Relaxed structures: La2SeF2Cl2

Sheets with different numbers of (0001) layers were taken from layered La2SeF2Cl2, stacked as in the bulk. Indices refer to the conventional cell of the ordered crystal (R-3m). Each sheet stands free in vacuum, and its atoms and in-plane lattice relaxed.

La2SeF2Cl2 (R-3m), relaxed in HSE06+D3 (VASP):
{"group": "R-3m", "cell": {"a": 4.183, "c": 31.705}, "sites": [["Cl", "6c", 0, 0, 0.12], ["F", "6c", 0, 0, 0.3993], ["La", "6c", 0, 0, 0.268], ["Se", "3a", 0, 0, 0]]}

La2SeF2Cl2 (R-3m), relaxed in rVV10 (our DFT code):
{"group": "R-3m", "cell": {"a": 4.236, "c": 30.912}, "sites": [["Cl", "6c", 0, 0, 0.1243], ["F", "6c", 0, 0, 0.4016], ["La", "6c", 0, 0, 0.2654], ["Se", "3a", 0, 0, 0]]}

La2SeF2Cl2 (R-3m), relaxed in vdW-DF2 (SIESTA):
{"group": "R-3m", "cell": {"a": 4.319, "c": 31.725}, "sites": [["Cl", "6c", 0, 0, 0.1239], ["F", "6c", 0, 0, 0.4013], ["La", "6c", 0, 0, 0.2654], ["Se", "3a", 0, 0, 0]]}

A sheet of La2SeF2Cl2 (R-3m), 1 layer, relaxed in HSE06+D3 (VASP):
7
Lattice="4.1789 0 0 -2.0895 3.6191 0 0 0 20.6823" pbc="T T F"
Cl 0 0 6.517
F 2.089 1.206 8.247
La 0 2.413 8.263
Se 0 0 10.341
La 2.089 1.206 12.419
F 0 2.413 12.435
Cl 0 0 14.165

A sheet of La2SeF2Cl2 (R-3m), 1 layer, relaxed in rVV10 (our DFT code):
7
Lattice="4.2252 0 0 -2.1126 3.6592 0 0 0 20.6823" pbc="T T F"
Cl 0 0 6.473
F 2.113 1.22 8.227
La 0 2.439 8.237
Se 0 0 10.341
La 2.113 1.22 12.445
F 0 2.439 12.456
Cl 0 0 14.209

A sheet of La2SeF2Cl2 (R-3m), 1 layer, relaxed in r2SCAN+D3(BJ) (our DFT code):
7
Lattice="4.1882 0 0 -2.0941 3.627 0 0 0 20.6823" pbc="T T F"
Cl 0 0 6.513
F 2.094 1.209 8.247
La 0 2.418 8.263
Se 0 0 10.341
La 2.094 1.209 12.419
F 0 2.418 12.435
Cl 0 0 14.169

A sheet of La2SeF2Cl2 (R-3m), 1 layer, relaxed in vdW-DF2 (SIESTA):
7
Lattice="4.3082 0 0 -2.1541 3.731 0 0 0 20.6823" pbc="T T F"
Cl 0 0 6.389
F 2.154 1.244 8.183
La 0 2.487 8.184
Se 0 0 10.341
La 2.154 1.244 12.498
F 0 2.487 12.5
Cl 0 0 14.294

A sheet of La2SeF2Cl2 (R-3m), 2 layers, relaxed in HSE06+D3 (VASP):
14
Lattice="4.1811 0 0 -2.0905 3.6209 0 0 0 30.9865" pbc="T T F"
Cl 0 0 6.454
F 2.091 1.207 8.181
La 0 2.414 8.196
Se 0 0 10.269
La 2.091 1.207 12.339
F 0 2.414 12.359
Cl 0 0 14.065
Cl 2.091 1.207 16.922
La 0 0 18.647
F 0 2.414 18.628
Se 2.091 1.207 20.718
F 0 0 22.805
La 0 2.414 22.79
Cl 2.091 1.207 24.533

A sheet of La2SeF2Cl2 (R-3m), 2 layers, relaxed in rVV10 (our DFT code):
14
Lattice="4.23 0 0 -2.115 3.6633 0 0 0 30.9865" pbc="T T F"
Cl 0 0 6.461
F 2.115 1.221 8.213
La 0 2.442 8.223
Se 0 0 10.325
La 2.115 1.221 12.427
F 0 2.442 12.438
Cl 0 0 14.173
Cl 2.115 1.221 16.813
F 0 2.442 18.549
La 0 0 18.56
Se 2.115 1.221 20.661
F 0 0 22.774
La 0 2.442 22.764
Cl 2.115 1.221 24.525

A sheet of La2SeF2Cl2 (R-3m), 2 layers, relaxed in r2SCAN+D3(BJ) (our DFT code):
14
Lattice="4.1914 0 0 -2.0957 3.6298 0 0 0 30.9865" pbc="T T F"
Cl 0 0 6.49
F 2.096 1.21 8.223
La 0 2.42 8.238
Se 0 0 10.314
La 2.096 1.21 12.388
F 0 2.42 12.404
Cl 0 0 14.12
Cl 2.096 1.21 16.866
La 0 0 18.599
F 0 2.42 18.583
Se 2.096 1.21 20.673
La 0 2.42 22.748
F 0 0 22.764
Cl 2.096 1.21 24.496

A sheet of La2SeF2Cl2 (R-3m), 2 layers, relaxed in vdW-DF2 (SIESTA):
14
Lattice="4.3128 0 0 -2.1564 3.735 0 0 0 30.9865" pbc="T T F"
Cl 0 0 6.245
F 2.156 1.245 8.037
La 0 2.49 8.038
Se 0 0 10.194
La 2.156 1.245 12.35
F 0 2.49 12.353
Cl 0 0 14.131
Cl 2.156 1.245 16.856
La 0 0 18.636
F 0 2.49 18.634
Se 2.156 1.245 20.792
F 0 0 22.95
La 0 2.49 22.948
Cl 2.156 1.245 24.742
